Relaxed surfaces of La2Pd4Zn3 (Cmce)

Miller indices refer to the conventional cell with roughly a = 5.7 Å, b = 16.0 Å, c = 7.6 Å. A slab's termination, or an adsorbate's site, needn't be the most stable one. Unless it was free, the lattice is the bulk crystal's, which may come from another functional.

A (021) slab (16 La, 32 Pd and 24 Zn atoms), relaxed in RPBE:
72
Lattice="11.5561 0 0 2.8659 11.1473 0 0 0 26.8219" pbc="T T F"
Zn 9.519 3.512 7.908
La 7.391 1.015 8.83
La 8.844 6.693 8.835
La 1.495 2.586 8.896
Pd 3.153 5.134 8.883
La 2.958 8.155 8.907
Pd 4.564 10.707 8.875
Zn 4.169 0.339 9.29
Zn 4.936 3.248 9.276
Zn 5.629 5.91 9.282
Zn 6.363 8.842 9.296
Pd 7.508 4.004 9.624
Pd 8.921 9.596 9.725
Pd 9.965 1.902 9.922
Pd 10.687 4.678 9.93
Pd 11.378 7.53 9.934
Pd 12.065 10.209 9.933
Zn 12.936 5.612 10.779
Zn 14.35 11.144 10.777
Pd 2.332 0.913 11.33
Pd 5.473 1.562 11.296
Pd 3.033 3.644 11.325
Pd 3.778 6.494 11.334
Pd 6.898 7.138 11.307
Pd 4.475 9.217 11.339
Zn 8.074 2.424 11.716
Zn 8.764 5.129 11.705
Zn 9.503 7.973 11.733
Zn 10.215 10.727 11.745
La 11.414 3.016 12.416
La 12.807 8.582 12.383
La 5.702 4.463 12.5
La 7.143 10.058 12.522
Pd 9.65 0.509 12.785
Pd 11.069 6.049 12.786
Zn 3.29 2.128 13.41
Zn 4.764 7.686 13.412
Pd 8.541 3.765 14.036
Pd 9.96 9.304 14.037
La 2.352 5.351 14.322
La 3.776 10.903 14.3
La 6.803 1.231 14.439
La 8.196 6.797 14.406
Zn 10.107 1.841 15.089
Zn 10.846 4.685 15.117
Zn 11.536 7.39 15.106
Zn 12.26 10.234 15.077
Pd 3.579 0.596 15.483
Pd 1.156 2.675 15.514
Pd 4.276 3.32 15.488
Pd 5.021 6.17 15.497
Pd 2.58 8.252 15.526
Pd 5.722 8.901 15.492
Zn 6.674 4.201 16.043
Zn 8.126 9.817 16.045
Pd 8.232 2.283 16.888
Pd 8.923 5.135 16.892
Pd 9.645 7.911 16.9
Pd 10.411 10.752 16.889
Pd 10.689 0.217 17.097
Pd 12.102 5.81 17.197
Zn 1.691 0.971 17.526
Zn 2.425 3.903 17.54
Zn 3.118 6.565 17.545
Zn 3.885 9.474 17.532
La 5.096 1.658 17.914
Pd 4.901 4.68 17.939
La 6.559 7.227 17.925
Pd 6.355 10.254 17.947
La 10.766 3.121 17.987
La 12.219 8.799 17.992
Zn 10.091 6.301 18.914

A (021) slab with O added as an adsorbate (16 La, 1 O, 32 Pd and 24 Zn atoms), relaxed in RPBE with the first 37 atoms held:
73
Lattice="2.8659 11.1473 0 -11.5561 0 0 0 0 26.8219" pbc="T T F"
Zn -2.037 3.512 6.658
La -4.165 1.015 7.58
La -10.061 2.586 7.646
Pd -8.403 5.134 7.633
La -2.713 6.693 7.585
Pd -6.992 10.707 7.625
La -8.598 8.155 7.657
Zn -7.387 0.339 8.04
Zn -6.62 3.248 8.026
Zn -5.928 5.91 8.032
Zn -5.193 8.842 8.046
Pd -4.048 4.004 8.374
Pd -2.635 9.596 8.475
Pd -1.592 1.902 8.672
Pd -0.869 4.678 8.68
Pd -0.178 7.53 8.684
Pd 0.508 10.209 8.683
Zn 1.38 5.612 9.529
Zn 2.794 11.144 9.527
Pd -6.083 1.562 10.046
Pd -9.224 0.913 10.08
Pd -8.523 3.644 10.075
Pd -7.778 6.494 10.084
Pd -4.659 7.138 10.057
Pd -7.081 9.217 10.089
Zn -3.482 2.424 10.466
Zn -2.792 5.129 10.455
Zn -2.053 7.973 10.483
Zn -1.341 10.727 10.495
La 1.251 8.582 11.133
La -0.142 3.016 11.166
La -5.854 4.463 11.25
La -4.413 10.058 11.272
Pd -1.906 0.509 11.535
Pd -0.487 6.049 11.536
Zn -8.266 2.128 12.16
Zn -6.792 7.686 12.162
Pd -3.014 3.778 12.796
Pd -1.589 9.289 12.796
La -9.152 5.349 13.041
La -7.757 10.885 13.063
La -4.77 1.236 13.186
La -3.428 6.818 13.211
Zn -1.455 1.836 13.824
Zn 0.049 7.355 13.845
Zn 0.711 10.233 13.814
Zn -0.642 4.691 13.855
Pd -7.951 0.596 14.206
Pd -10.41 2.669 14.226
Pd -7.281 3.324 14.212
Pd -6.578 6.19 14.285
Pd -8.955 8.252 14.275
Pd -5.836 8.907 14.256
Zn -4.909 4.238 14.83
Zn -3.437 9.81 14.829
Pd -2.584 5.121 15.528
Pd -1.84 7.913 15.538
Pd -3.349 2.292 15.604
Pd -1.137 10.769 15.615
Pd -0.856 0.223 15.822
Pd 0.358 5.845 16.104
Zn -9.888 1.031 16.272
Zn -9.258 3.909 16.294
Zn -8.545 6.533 16.283
Zn -7.661 9.482 16.271
La -6.518 1.702 16.679
La -0.857 3.114 16.731
Pd -6.788 4.614 16.662
La 0.65 8.82 16.719
Pd -5.226 10.36 16.668
La -4.777 7.151 17.217
Zn -1.653 6.367 17.726
O -3.336 6.779 18.607

A (021) slab with O added as an adsorbate (16 La, 1 O, 32 Pd and 24 Zn atoms), relaxed in RPBE with the first 37 atoms held:
73
Lattice="2.8659 11.1473 0 -11.5561 0 0 0 0 26.8219" pbc="T T F"
Zn -2.037 3.512 6.658
La -4.165 1.015 7.58
La -10.061 2.586 7.646
Pd -8.403 5.134 7.633
La -2.713 6.693 7.585
Pd -6.992 10.707 7.625
La -8.598 8.155 7.657
Zn -7.387 0.339 8.04
Zn -6.62 3.248 8.026
Zn -5.928 5.91 8.032
Zn -5.193 8.842 8.046
Pd -4.048 4.004 8.374
Pd -2.635 9.596 8.475
Pd -1.592 1.902 8.672
Pd -0.869 4.678 8.68
Pd -0.178 7.53 8.684
Pd 0.508 10.209 8.683
Zn 1.38 5.612 9.529
Zn 2.794 11.144 9.527
Pd -6.083 1.562 10.046
Pd -9.224 0.913 10.08
Pd -8.523 3.644 10.075
Pd -7.778 6.494 10.084
Pd -4.659 7.138 10.057
Pd -7.081 9.217 10.089
Zn -3.482 2.424 10.466
Zn -2.792 5.129 10.455
Zn -2.053 7.973 10.483
Zn -1.341 10.727 10.495
La 1.251 8.582 11.133
La -0.142 3.016 11.166
La -5.854 4.463 11.25
La -4.413 10.058 11.272
Pd -1.906 0.509 11.535
Pd -0.487 6.049 11.536
Zn -8.266 2.128 12.16
Zn -6.792 7.686 12.162
Pd -2.986 3.752 12.797
Pd -1.623 9.32 12.778
La -9.192 5.383 12.992
La -7.779 10.859 12.986
La -3.347 6.773 13.185
La -4.768 1.26 13.329
Zn -0.056 7.413 13.833
Zn 0.672 10.232 13.81
Zn -1.359 1.854 13.865
Zn -0.657 4.637 13.897
Pd -10.292 2.641 14.133
Pd -7.988 0.576 14.241
Pd -7.267 3.333 14.247
Pd -6.453 6.137 14.182
Pd -9.018 8.256 14.205
Pd -5.771 8.863 14.192
Zn -3.401 9.83 14.809
Zn -4.833 4.148 14.85
Pd -3.153 2.269 15.63
Pd -2.565 5.095 15.647
Pd -1.914 7.891 15.689
Pd -1.087 10.729 15.677
Pd -0.993 0.158 15.871
Pd 0.505 5.941 15.933
Zn -10.029 0.6 16.01
Zn -9.098 4.291 15.994
Zn -8.359 6.729 16.327
Zn -7.669 9.268 16.31
Pd -6.616 4.784 16.658
La -4.911 7.173 16.694
Pd -5.202 10.125 16.667
La 0.647 8.815 16.794
La -0.242 2.999 16.86
La -7.446 1.9 17.096
O -9.59 2.411 17.422
Zn -1.45 6.202 17.689

A (021) slab (16 La, 32 Pd and 24 Zn atoms), relaxed in RPBE with the first 37 atoms held:
72
Lattice="2.8659 11.1473 0 -11.5561 0 0 0 0 26.8219" pbc="T T F"
Zn -2.037 3.512 6.658
La -4.165 1.015 7.58
La -10.061 2.586 7.646
Pd -8.403 5.134 7.633
La -2.713 6.693 7.585
Pd -6.992 10.707 7.625
La -8.598 8.155 7.657
Zn -7.387 0.339 8.04
Zn -6.62 3.248 8.026
Zn -5.928 5.91 8.032
Zn -5.193 8.842 8.046
Pd -4.048 4.004 8.374
Pd -2.635 9.596 8.475
Pd -1.592 1.902 8.672
Pd -0.869 4.678 8.68
Pd -0.178 7.53 8.684
Pd 0.508 10.209 8.683
Zn 1.38 5.612 9.529
Zn 2.794 11.144 9.527
Pd -6.083 1.562 10.046
Pd -9.224 0.913 10.08
Pd -8.523 3.644 10.075
Pd -7.778 6.494 10.084
Pd -4.659 7.138 10.057
Pd -7.081 9.217 10.089
Zn -3.482 2.424 10.466
Zn -2.792 5.129 10.455
Zn -2.053 7.973 10.483
Zn -1.341 10.727 10.495
La 1.251 8.582 11.133
La -0.142 3.016 11.166
La -5.854 4.463 11.25
La -4.413 10.058 11.272
Pd -1.906 0.509 11.535
Pd -0.487 6.049 11.536
Zn -8.266 2.128 12.16
Zn -6.792 7.686 12.162
Pd -3.028 3.768 12.785
Pd -1.6 9.309 12.784
La -9.214 5.354 13.074
La -7.786 10.905 13.055
La -4.762 1.235 13.186
La -3.366 6.803 13.155
Zn -1.461 1.844 13.835
Zn 0.698 10.235 13.825
Zn -0.724 4.688 13.867
Zn -0.028 7.395 13.855
Pd -7.983 0.605 14.233
Pd -7.303 3.331 14.24
Pd -5.847 8.91 14.244
Pd -10.414 2.68 14.266
Pd -6.562 6.185 14.262
Pd -8.981 8.253 14.278
Zn -4.905 4.212 14.781
Zn -3.439 9.824 14.788
Pd -3.344 2.299 15.626
Pd -2.659 5.152 15.633
Pd -1.923 7.919 15.644
Pd -1.153 10.764 15.63
Pd -0.875 0.224 15.843
Pd 0.531 5.812 15.946
Zn -9.874 0.985 16.282
Zn -9.152 3.9 16.302
Zn -8.461 6.562 16.304
Zn -7.683 9.487 16.284
La -6.467 1.665 16.663
La -0.814 3.128 16.736
Pd -6.675 4.676 16.689
La -5.013 7.232 16.668
La 0.647 8.806 16.741
Pd -5.209 10.266 16.692
Zn -1.487 6.308 17.659

A (021) slab with CO added as an adsorbate (1 C, 16 La, 1 O, 32 Pd and 24 Zn atoms), relaxed in RPBE with the first 37 atoms held:
74
Lattice="2.8659 11.1473 0 -11.5561 0 0 0 0 26.8219" pbc="T T F"
Zn -2.037 3.512 6.658
La -4.165 1.015 7.58
La -10.061 2.586 7.646
Pd -8.403 5.134 7.633
La -2.713 6.693 7.585
Pd -6.992 10.707 7.625
La -8.598 8.155 7.657
Zn -7.387 0.339 8.04
Zn -6.62 3.248 8.026
Zn -5.928 5.91 8.032
Zn -5.193 8.842 8.046
Pd -4.048 4.004 8.374
Pd -2.635 9.596 8.475
Pd -1.592 1.902 8.672
Pd -0.869 4.678 8.68
Pd -0.178 7.53 8.684
Pd 0.508 10.209 8.683
Zn 1.38 5.612 9.529
Zn 2.794 11.144 9.527
Pd -6.083 1.562 10.046
Pd -9.224 0.913 10.08
Pd -8.523 3.644 10.075
Pd -7.778 6.494 10.084
Pd -4.659 7.138 10.057
Pd -7.081 9.217 10.089
Zn -3.482 2.424 10.466
Zn -2.792 5.129 10.455
Zn -2.053 7.973 10.483
Zn -1.341 10.727 10.495
La 1.251 8.582 11.133
La -0.142 3.016 11.166
La -5.854 4.463 11.25
La -4.413 10.058 11.272
Pd -1.906 0.509 11.535
Pd -0.487 6.049 11.536
Zn -8.266 2.128 12.16
Zn -6.792 7.686 12.162
Pd -3.031 3.767 12.785
Pd -1.627 9.316 12.792
La -9.219 5.356 13.049
La -7.771 10.902 13.062
La -4.778 1.235 13.183
La -3.389 6.812 13.151
Zn -1.456 1.842 13.83
Zn -0.046 7.396 13.843
Zn 0.694 10.235 13.815
Zn -0.729 4.695 13.856
Pd -10.41 2.715 14.225
Pd -7.298 3.324 14.236
Pd -6.547 6.175 14.245
Pd -9.007 8.226 14.234
Pd -8.018 0.605 14.319
Pd -5.879 8.912 14.325
Zn -4.901 4.205 14.789
Zn -3.47 9.825 14.809
Pd -3.338 2.28 15.62
Pd -2.65 5.142 15.624
Pd -1.937 7.912 15.623
Pd -1.164 10.754 15.609
Pd -0.939 0.238 15.868
Pd 0.504 5.825 15.943
Zn -9.929 1.008 16.211
Zn -7.754 9.474 16.218
Zn -9.179 3.919 16.291
Zn -8.49 6.583 16.297
La -6.454 1.741 16.66
La -0.83 3.139 16.739
Pd -6.708 4.7 16.683
La -5.033 7.159 16.686
La 0.606 8.804 16.745
Pd -5.272 10.272 16.806
Zn -1.509 6.311 17.659
C -4.961 10.179 18.684
O -4.863 10.163 19.848

A (021) slab with CO added as an adsorbate (1 C, 16 La, 1 O, 32 Pd and 24 Zn atoms), relaxed in RPBE with the first 37 atoms held:
74
Lattice="2.8659 11.1473 0 -11.5561 0 0 0 0 26.8219" pbc="T T F"
Zn -2.037 3.512 6.658
La -4.165 1.015 7.58
La -10.061 2.586 7.646
Pd -8.403 5.134 7.633
La -2.713 6.693 7.585
Pd -6.992 10.707 7.625
La -8.598 8.155 7.657
Zn -7.387 0.339 8.04
Zn -6.62 3.248 8.026
Zn -5.928 5.91 8.032
Zn -5.193 8.842 8.046
Pd -4.048 4.004 8.374
Pd -2.635 9.596 8.475
Pd -1.592 1.902 8.672
Pd -0.869 4.678 8.68
Pd -0.178 7.53 8.684
Pd 0.508 10.209 8.683
Zn 1.38 5.612 9.529
Zn 2.794 11.144 9.527
Pd -6.083 1.562 10.046
Pd -9.224 0.913 10.08
Pd -8.523 3.644 10.075
Pd -7.778 6.494 10.084
Pd -4.659 7.138 10.057
Pd -7.081 9.217 10.089
Zn -3.482 2.424 10.466
Zn -2.792 5.129 10.455
Zn -2.053 7.973 10.483
Zn -1.341 10.727 10.495
La 1.251 8.582 11.133
La -0.142 3.016 11.166
La -5.854 4.463 11.25
La -4.413 10.058 11.272
Pd -1.906 0.509 11.535
Pd -0.487 6.049 11.536
Zn -8.266 2.128 12.16
Zn -6.792 7.686 12.162
Pd -3.047 3.775 12.788
Pd -1.609 9.306 12.784
La -7.793 10.906 13.031
La -9.196 5.347 13.082
La -4.783 1.244 13.18
La -3.383 6.799 13.151
Zn -1.475 1.847 13.825
Zn -0.024 7.39 13.845
Zn 0.683 10.244 13.816
Zn -0.72 4.684 13.857
Pd -7.985 0.6 14.23
Pd -10.429 2.643 14.224
Pd -8.982 8.29 14.225
Pd -5.848 8.902 14.241
Pd -7.318 3.331 14.321
Pd -6.578 6.181 14.33
Zn -4.917 4.22 14.801
Zn -3.445 9.815 14.791
Pd -3.351 2.293 15.615
Pd -2.645 5.139 15.618
Pd -1.916 7.909 15.633
Pd -1.163 10.764 15.627
Pd -0.912 0.23 15.845
Pd 0.489 5.823 15.958
Zn -9.195 3.897 16.22
Zn -8.497 6.598 16.221
Zn -9.913 0.982 16.273
Zn -7.72 9.488 16.274
La -6.486 1.58 16.662
La -0.841 3.129 16.739
La -4.988 7.305 16.684
La 0.626 8.815 16.74
Pd -5.254 10.263 16.693
Pd -6.711 4.694 16.797
Zn -1.515 6.312 17.668
C -6.405 4.621 18.676
O -6.303 4.593 19.839

A (010) slab (4 La, 8 Pd and 6 Zn atoms), relaxed in RPBE with the first 8 atoms held:
18
Lattice="5.7549 0 0 0 7.743 0 0 0 22.8715" pbc="T T F"
Zn 1.439 1.936 10.36
Zn 4.316 1.936 10.36
Pd 0 4.037 11.183
Pd 2.877 7.578 11.183
La 2.877 4.453 12.177
La 0 7.161 12.177
Pd 1.439 1.936 13.027
Pd 4.316 1.936 13.027
La 2.877 0.406 8.028
La 0 3.466 8.028
Pd 0 0.245 8.857
Pd 2.877 3.626 8.857
Zn 1.439 5.807 9.568
Zn 4.316 5.807 9.568
Zn 2.877 0.12 14.075
Zn 0 3.752 14.075
Pd 1.439 5.807 14.433
Pd 4.316 5.807 14.433

A (010) slab (4 La, 8 Pd and 6 Zn atoms), relaxed in RPBE with the first 10 atoms held:
18
Lattice="5.7549 0 0 0 7.743 0 0 0 22.8715" pbc="T T F"
La 2.877 0.406 6.778
La 0 3.466 6.778
Pd 0 0.245 7.607
Pd 2.877 3.626 7.607
Zn 1.439 5.807 8.318
Zn 4.316 5.807 8.318
Zn 1.439 1.936 9.11
Zn 4.316 1.936 9.11
Pd 0 4.037 9.933
Pd 2.877 7.578 9.933
La 2.877 4.469 11.113
La 0 7.145 11.113
Pd 1.439 1.936 11.671
Pd 4.316 1.936 11.671
Zn 2.877 0.11 12.803
Zn 0 3.761 12.803
Pd 1.439 5.807 13.364
Pd 4.316 5.807 13.364

A (010) slab with CO added as an adsorbate (1 C, 4 La, 1 O, 8 Pd and 6 Zn atoms), relaxed in RPBE with the first 8 atoms held:
20
Lattice="5.7549 0 0 0 7.743 0 0 0 22.8715" pbc="T T F"
Pd 1.439 5.807 7.188
Pd 4.316 5.807 7.188
Zn 2.877 0.12 7.547
Zn 0 3.752 7.547
Pd 1.439 1.936 8.595
Pd 4.316 1.936 8.595
La 2.877 4.453 9.445
La 0 7.161 9.445
Pd -0.001 3.978 10.56
Pd 2.871 7.502 10.727
Zn 4.301 1.9 11.238
Zn 1.447 1.918 11.252
Zn 1.357 5.71 12.123
Zn 4.406 5.724 12.11
Pd 0.013 0.173 12.643
Pd 2.867 3.681 12.672
La 2.879 0.344 13.742
La 5.682 3.171 13.944
C 3.188 2.818 14.548
O 2.118 2.375 15.158

A (010) slab with CO added as an adsorbate (1 C, 4 La, 1 O, 8 Pd and 6 Zn atoms), relaxed in RPBE with the first 10 atoms held:
20
Lattice="5.7549 0 0 0 7.743 0 0 0 22.8715" pbc="T T F"
La 2.877 0.406 6.778
La 0 3.466 6.778
Pd 0 0.245 7.607
Pd 2.877 3.626 7.607
Zn 1.439 5.807 8.318
Zn 4.316 5.807 8.318
Zn 1.439 1.936 9.11
Zn 4.316 1.936 9.11
Pd 0 4.037 9.933
Pd 2.877 7.578 9.933
La 0.001 7.187 10.951
La 2.878 4.428 11.165
Pd 1.448 1.887 11.676
Pd 4.311 1.887 11.676
Zn 2.88 7.721 12.737
Zn 0.002 3.694 12.822
Pd 1.421 5.692 13.594
Pd 4.34 5.691 13.593
C 2.881 4.814 14.753
O 2.883 4.263 15.786

A (010) slab (4 La, 8 Pd and 6 Zn atoms), relaxed in RPBE with the first 8 atoms held:
18
Lattice="5.7549 0 0 0 7.743 0 0 0 22.8715" pbc="T T F"
Pd 1.439 5.807 7.188
Pd 4.316 5.807 7.188
Zn 2.877 0.12 7.547
Zn 0 3.752 7.547
Pd 1.439 1.936 8.595
Pd 4.316 1.936 8.595
La 2.877 4.453 9.445
La 0 7.161 9.445
Pd 0.001 4.048 10.607
Pd 2.877 7.585 10.602
Zn 1.44 1.944 11.212
Zn 4.319 1.942 11.212
Zn 1.445 5.811 12.113
Zn 4.313 5.813 12.113
Pd 0.005 0.265 12.749
Pd 2.882 3.609 12.756
La 2.879 0.453 13.615
La 0.003 3.438 13.617

A (041) slab with O added as an adsorbate (24 La, 1 O, 48 Pd and 36 Zn atoms), relaxed in RPBE with the first 59 atoms held:
109
Lattice="11.5098 0 0 -2.8774 17.4678 0 0 0 26.3869" pbc="T T F"
Zn 5.754 13.764 6.748
La 0.001 9.911 6.813
La 5.754 10.019 6.808
Zn 1.552 7.095 7.084
Zn 4.261 7.122 7.088
Zn 7.247 7.121 7.084
Zn 9.96 7.094 7.081
Pd 2.88 9.378 7.573
Pd 8.63 9.374 7.57
Pd 2.883 4.845 7.904
Pd 8.626 4.845 7.901
La 2.85 12.748 8.048
La 8.661 12.745 8.038
Zn 2.872 17.414 8.409
Zn 8.635 17.413 8.408
Pd 1.433 2.156 8.549
Pd 10.077 2.157 8.545
Pd -1.411 15.191 8.506
Pd 1.405 15.192 8.502
Pd 4.321 15.203 8.467
Pd 7.187 15.201 8.469
Pd 4.321 2.155 8.554
Pd 7.186 2.154 8.551
La 0.001 4.785 8.856
La 5.754 4.776 8.856
Pd -0.003 12.562 8.915
Pd 5.757 12.514 9.09
Pd 0 8.064 9.238
Pd 5.754 8.079 9.26
Zn -1.399 10.331 9.617
Zn 1.396 10.334 9.62
Zn 4.319 10.309 9.631
Zn 7.192 10.306 9.626
La 2.875 7.116 10.013
La 8.634 7.116 10.009
La 0.002 17.189 10.095
La 5.752 17.208 10.1
Zn 2.875 3.482 10.225
Zn 8.634 3.48 10.222
Zn -1.42 14.01 10.805
Zn 1.409 14.011 10.802
Zn 4.334 14.04 10.814
Zn 7.187 14.04 10.815
Pd 2.881 16.266 10.975
Pd 8.629 16.274 10.989
Pd 2.872 11.771 11.293
Pd 8.638 11.764 11.291
La 0.004 2.041 11.37
La 5.75 2.038 11.406
Zn 0 6.864 11.943
Zn 5.755 6.864 11.943
Pd -1.426 9.024 11.917
Pd 1.427 9.028 11.919
Pd 4.328 9.018 11.933
Pd 7.182 9.015 11.93
Pd 1.426 4.705 11.97
Pd 4.327 4.714 11.957
Pd 7.181 4.711 11.954
Pd 10.083 4.701 11.968
Pd 8.663 1.973 12.548
La 0.004 11.686 12.51
La 5.753 11.696 12.471
Pd 2.831 1.997 12.623
Pd 0.025 14.917 12.892
Pd 5.738 14.938 12.904
Zn -1.428 17.152 13.044
Zn 1.461 17.178 13.078
Zn 4.329 17.207 13.101
Zn 7.181 17.182 13.068
Zn 8.634 10.272 13.645
Zn 2.872 10.257 13.659
La 2.888 14.009 13.804
La 8.635 13.994 13.785
La 2.863 6.604 13.887
La 8.627 6.647 13.881
Zn 4.336 3.405 14.248
Zn 7.213 3.346 14.251
Zn 10.099 3.435 14.291
Zn 1.333 3.477 14.344
Pd 5.762 5.64 14.554
Pd 0.022 1.183 14.709
Pd 5.776 1.204 14.855
Pd -0.047 5.729 14.875
La 5.734 8.979 15.012
La 0.002 8.961 15.053
Pd -1.435 11.579 15.338
Pd 1.425 11.579 15.337
Pd 4.314 11.601 15.327
Pd 7.178 11.593 15.324
Pd 7.237 15.98 15.338
Pd -1.466 16.015 15.361
Pd 1.432 16.005 15.422
Pd 4.322 16.016 15.414
Zn -0.009 13.791 15.468
Zn 5.755 13.8 15.464
La 2.841 1.004 15.803
Pd 2.895 8.905 15.981
Pd 8.586 8.971 15.977
La 8.901 1.02 16.237
Pd 8.518 4.575 16.154
Pd 2.934 4.364 16.308
Zn 1.651 6.624 16.804
Zn 4.34 6.647 16.816
Zn 7.103 6.71 16.831
Zn 9.811 6.746 16.827
La 5.733 3.751 17.056
Zn 2.856 17.416 17.138
La -0.233 3.684 17.35
O 10.064 2.026 17.796

A (041) slab with O added as an adsorbate (24 La, 1 O, 48 Pd and 36 Zn atoms), relaxed in RPBE with the first 59 atoms held:
109
Lattice="11.5098 0 0 -2.8774 17.4678 0 0 0 26.3869" pbc="T T F"
Zn 5.754 13.764 6.748
La 0.001 9.911 6.813
La 5.754 10.019 6.808
Zn 1.552 7.095 7.084
Zn 4.261 7.122 7.088
Zn 7.247 7.121 7.084
Zn 9.96 7.094 7.081
Pd 2.88 9.378 7.573
Pd 8.63 9.374 7.57
Pd 2.883 4.845 7.904
Pd 8.626 4.845 7.901
La 2.85 12.748 8.048
La 8.661 12.745 8.038
Zn 2.872 17.414 8.409
Zn 8.635 17.413 8.408
Pd 1.433 2.156 8.549
Pd 10.077 2.157 8.545
Pd -1.411 15.191 8.506
Pd 1.405 15.192 8.502
Pd 4.321 15.203 8.467
Pd 7.187 15.201 8.469
Pd 4.321 2.155 8.554
Pd 7.186 2.154 8.551
La 0.001 4.785 8.856
La 5.754 4.776 8.856
Pd -0.003 12.562 8.915
Pd 5.757 12.514 9.09
Pd 0 8.064 9.238
Pd 5.754 8.079 9.26
Zn -1.399 10.331 9.617
Zn 1.396 10.334 9.62
Zn 4.319 10.309 9.631
Zn 7.192 10.306 9.626
La 2.875 7.116 10.013
La 8.634 7.116 10.009
La 0.002 17.189 10.095
La 5.752 17.208 10.1
Zn 2.875 3.482 10.225
Zn 8.634 3.48 10.222
Zn -1.42 14.01 10.805
Zn 1.409 14.011 10.802
Zn 4.334 14.04 10.814
Zn 7.187 14.04 10.815
Pd 2.881 16.266 10.975
Pd 8.629 16.274 10.989
Pd 2.872 11.771 11.293
Pd 8.638 11.764 11.291
La 0.004 2.041 11.37
La 5.75 2.038 11.406
Zn 0 6.864 11.943
Zn 5.755 6.864 11.943
Pd -1.426 9.024 11.917
Pd 1.427 9.028 11.919
Pd 4.328 9.018 11.933
Pd 7.182 9.015 11.93
Pd 1.426 4.705 11.97
Pd 4.327 4.714 11.957
Pd 7.181 4.711 11.954
Pd 10.083 4.701 11.968
La -0.004 11.691 12.51
La 5.755 11.689 12.486
Pd 2.894 1.975 12.617
Pd 8.623 1.966 12.564
Pd -0.001 14.914 12.93
Pd 5.752 14.924 12.924
Zn 1.421 17.125 13.048
Zn -1.478 17.189 13.081
Zn 4.337 17.164 13.054
Zn 7.206 17.207 13.095
Zn 2.876 10.246 13.665
Zn 8.636 10.252 13.656
La 2.864 13.99 13.803
La 8.62 14.002 13.8
La 2.882 6.591 13.89
La 8.64 6.626 13.873
Zn 10.112 3.348 14.253
Zn 1.392 3.395 14.256
Zn 7.182 3.435 14.262
Zn 4.369 3.464 14.317
Pd 5.72 1.206 14.635
Pd -0.01 5.653 14.583
Pd 5.788 5.678 14.815
Pd -0.016 1.156 14.983
La 5.755 8.935 15.034
La 0.013 8.958 15.023
Pd -1.432 11.577 15.337
Pd 1.435 11.585 15.336
Pd 4.329 11.554 15.339
Pd 7.187 11.562 15.335
Pd -1.493 15.998 15.38
Pd 1.421 16.013 15.43
Pd 4.314 15.976 15.371
Pd 7.211 15.997 15.372
Zn -0.016 13.791 15.49
Zn 5.755 13.769 15.469
La 2.809 0.995 15.793
La 8.582 1.013 16.034
Pd 2.874 8.866 15.981
Pd 8.656 8.905 15.98
Pd 8.713 4.449 16.225
Pd 2.838 4.329 16.327
Zn 1.47 6.639 16.821
Zn 4.175 6.556 16.803
Zn 7.375 6.635 16.802
Zn 10.087 6.675 16.822
La 0.02 3.819 17.07
Zn 2.842 17.392 17.086
La 5.973 3.455 17.263
O 6.981 1.537 17.63

A (041) slab with CO added as an adsorbate (1 C, 24 La, 1 O, 48 Pd and 36 Zn atoms), relaxed in RPBE with the first 59 atoms held:
110
Lattice="11.5098 0 0 -2.8774 17.4678 0 0 0 26.3869" pbc="T T F"
Zn 5.754 13.764 6.748
La 0.001 9.911 6.813
La 5.754 10.019 6.808
Zn 1.552 7.095 7.084
Zn 4.261 7.122 7.088
Zn 7.247 7.121 7.084
Zn 9.96 7.094 7.081
Pd 2.88 9.378 7.573
Pd 8.63 9.374 7.57
Pd 2.883 4.845 7.904
Pd 8.626 4.845 7.901
La 2.85 12.748 8.048
La 8.661 12.745 8.038
Zn 2.872 17.414 8.409
Zn 8.635 17.413 8.408
Pd 1.433 2.156 8.549
Pd 10.077 2.157 8.545
Pd -1.411 15.191 8.506
Pd 1.405 15.192 8.502
Pd 4.321 15.203 8.467
Pd 7.187 15.201 8.469
Pd 4.321 2.155 8.554
Pd 7.186 2.154 8.551
La 0.001 4.785 8.856
La 5.754 4.776 8.856
Pd -0.003 12.562 8.915
Pd 5.757 12.514 9.09
Pd 0 8.064 9.238
Pd 5.754 8.079 9.26
Zn -1.399 10.331 9.617
Zn 1.396 10.334 9.62
Zn 4.319 10.309 9.631
Zn 7.192 10.306 9.626
La 2.875 7.116 10.013
La 8.634 7.116 10.009
La 0.002 17.189 10.095
La 5.752 17.208 10.1
Zn 2.875 3.482 10.225
Zn 8.634 3.48 10.222
Zn -1.42 14.01 10.805
Zn 1.409 14.011 10.802
Zn 4.334 14.04 10.814
Zn 7.187 14.04 10.815
Pd 2.881 16.266 10.975
Pd 8.629 16.274 10.989
Pd 2.872 11.771 11.293
Pd 8.638 11.764 11.291
La 0.004 2.041 11.37
La 5.75 2.038 11.406
Zn 0 6.864 11.943
Zn 5.755 6.864 11.943
Pd -1.426 9.024 11.917
Pd 1.427 9.028 11.919
Pd 4.328 9.018 11.933
Pd 7.182 9.015 11.93
Pd 1.426 4.705 11.97
Pd 4.327 4.714 11.957
Pd 7.181 4.711 11.954
Pd 10.083 4.701 11.968
La -0.007 11.691 12.508
La 5.764 11.693 12.473
Pd 2.875 1.956 12.569
Pd 8.628 2.006 12.654
Pd 0.007 14.917 12.905
Pd 5.749 14.934 12.907
Zn -1.445 17.185 13.079
Zn 1.432 17.16 13.075
Zn 4.302 17.171 13.064
Zn 7.209 17.195 13.069
Zn 2.878 10.288 13.643
Zn 8.633 10.232 13.669
La 2.879 6.707 13.824
La 2.887 13.978 13.794
La 8.622 13.999 13.786
La 8.629 6.55 13.903
Zn 1.432 3.39 14.254
Zn 4.29 3.404 14.261
Zn 10.177 3.434 14.303
Zn 7.095 3.45 14.321
Pd 0.087 5.689 14.664
Pd 5.659 5.665 14.743
Pd 5.734 1.192 14.78
Pd 0.009 1.171 14.88
La -0.034 8.962 15.009
La 5.782 8.964 15.015
Pd -1.439 11.572 15.336
Pd 1.429 11.574 15.339
Pd 4.334 11.584 15.334
Pd 7.195 11.583 15.329
Pd -1.477 15.958 15.354
Pd 1.458 15.964 15.404
Pd 4.338 15.996 15.397
Pd 7.237 16.024 15.374
Zn -0.005 13.772 15.47
Zn 5.774 13.791 15.47
La 8.659 1.019 15.801
La 2.81 0.942 16.02
Pd 8.623 8.818 15.985
Pd 2.876 8.978 15.972
Pd 2.847 4.531 16.236
Pd 8.673 4.343 16.291
Zn 1.507 6.755 16.749
Zn 7.251 6.526 16.801
Zn 10.018 6.577 16.818
Zn 4.213 6.732 16.763
Zn 2.925 17.394 17.115
La 0.238 3.698 17.191
La 5.438 3.561 17.261
C 3.092 2.932 17.726
O 2.004 2.318 18.138
